Relaxed surfaces of TeW2NiMg2O12 (P2/c)

Miller indices refer to the conventional cell with roughly a = 4.7 Å, b = 5.7 Å, c = 14.8 Å, beta = 91.3°. A slab's termination, or an adsorbate's site, needn't be the most stable one. Unless it was free, the lattice is the bulk crystal's, which may come from another functional.

A (010) slab (16 Mg, 8 Ni, 96 O, 8 Te and 16 W atoms), relaxed in r2SCAN:
144
Lattice="4.6579 0 0 0.5785 29.7589 0 0 0 24.6802" pbc="T T F"
O 1.324 10.273 7.345
O 3.769 12.046 7.346
O 1.614 25.153 7.345
O 4.058 26.926 7.346
O 1.15 0.393 7.37
O 3.571 2.178 7.395
O 1.233 5.262 7.394
O 3.654 7.047 7.371
O 1.439 15.273 7.37
O 3.86 17.058 7.395
O 1.522 20.141 7.394
O 3.943 21.926 7.371
Ni 2.402 3.72 7.824
Mg 2.467 8.743 7.831
Mg 2.626 13.577 7.83
Ni 2.691 18.6 7.823
Mg 2.757 23.622 7.831
Mg 2.915 28.457 7.83
W 4.659 1.221 8.433
W 0.146 6.219 8.433
W 4.948 16.101 8.433
W 0.435 21.098 8.433
Te 0.218 11.16 8.516
Te 0.507 26.039 8.516
O 1.209 7.674 8.892
O 3.836 9.582 8.914
O 1.257 12.738 8.914
O 3.884 14.645 8.891
O 1.498 22.554 8.892
O 4.125 24.462 8.914
O 1.547 27.617 8.914
O 4.173 29.524 8.891
O 1.107 2.797 8.956
O 3.697 4.643 8.956
O 1.396 17.677 8.956
O 3.987 19.523 8.956
O 1.03 0.266 10.103
O 3.721 2.134 10.145
O 1.083 5.306 10.145
O 3.774 7.174 10.103
O 1.207 10.245 10.105
O 3.886 12.074 10.105
O 1.319 15.146 10.103
O 4.01 17.013 10.145
O 1.372 20.186 10.145
O 4.063 22.054 10.103
O 1.496 25.124 10.105
O 4.175 26.954 10.105
Te 0.073 3.72 10.478
Te 0.362 18.599 10.478
W 4.792 8.682 10.56
W 0.301 13.638 10.56
W 5.081 23.561 10.56
W 0.59 28.517 10.56
Mg 2.331 1.257 11.364
Mg 2.472 6.183 11.364
Mg 2.621 16.136 11.364
Mg 2.762 21.063 11.364
Ni 2.546 11.16 11.509
Ni 2.835 26.039 11.509
O 1.356 7.929 11.627
O 3.736 14.391 11.627
O 1.646 22.808 11.627
O 4.026 29.27 11.627
O 1.253 2.931 11.684
O 3.55 4.508 11.684
O 3.622 9.435 11.666
O 1.47 12.885 11.667
O 1.542 17.811 11.684
O 3.839 19.388 11.684
O 3.912 24.314 11.666
O 1.759 27.764 11.667
O 3.477 1.995 13.014
O 1.325 5.445 13.014
O 1.397 10.371 12.997
O 3.694 11.948 12.997
O 3.766 16.874 13.014
O 1.614 20.324 13.014
O 1.686 25.251 12.997
O 3.983 26.827 12.997
O 1.211 0.489 13.053
O 3.591 6.95 13.053
O 1.5 15.368 13.053
O 3.88 21.83 13.053
Ni 2.401 3.72 13.171
Ni 2.69 18.599 13.171
Mg 2.475 8.696 13.316
Mg 2.616 13.623 13.316
Mg 2.764 23.576 13.316
Mg 2.905 28.502 13.316
W 4.646 1.241 14.12
W 0.156 6.198 14.12
W 4.935 16.121 14.12
W 0.445 21.077 14.12
Te 0.216 11.16 14.202
Te 0.506 26.039 14.202
O 3.864 9.573 14.535
O 1.227 12.746 14.535
O 4.153 24.453 14.535
O 1.516 27.625 14.535
O 1.061 2.805 14.575
O 3.74 4.635 14.575
O 1.173 7.705 14.577
O 3.918 14.613 14.577
O 1.35 17.684 14.575
O 4.029 19.514 14.575
O 1.462 22.585 14.577
O 4.207 29.493 14.577
O 1.25 10.236 15.724
O 3.841 12.082 15.724
O 1.539 25.116 15.724
O 4.13 26.961 15.724
O 1.063 0.234 15.789
O 3.69 2.142 15.766
O 1.111 5.297 15.766
O 3.738 7.205 15.788
O 1.352 15.114 15.789
O 3.979 17.021 15.766
O 1.4 20.177 15.766
O 4.027 22.085 15.788
Te 4.729 3.72 16.165
W 4.802 8.661 16.247
W 0.289 13.658 16.247
Te 5.019 18.599 16.165
W 5.091 23.54 16.247
W 0.578 28.537 16.247
Mg 2.48 6.137 16.849
Mg 2.769 21.016 16.849
Mg 2.321 1.302 16.85
Ni 2.545 11.159 16.857
Mg 2.611 16.182 16.85
Ni 2.834 26.039 16.857
O 1.178 2.833 17.335
O 3.623 4.606 17.335
O 1.293 7.832 17.309
O 3.714 9.618 17.286
O 1.376 12.701 17.286
O 3.797 14.486 17.31
O 1.468 17.712 17.335
O 3.912 19.486 17.335
O 1.583 22.712 17.309
O 4.003 24.497 17.286
O 1.665 27.581 17.286
O 4.086 29.366 17.31
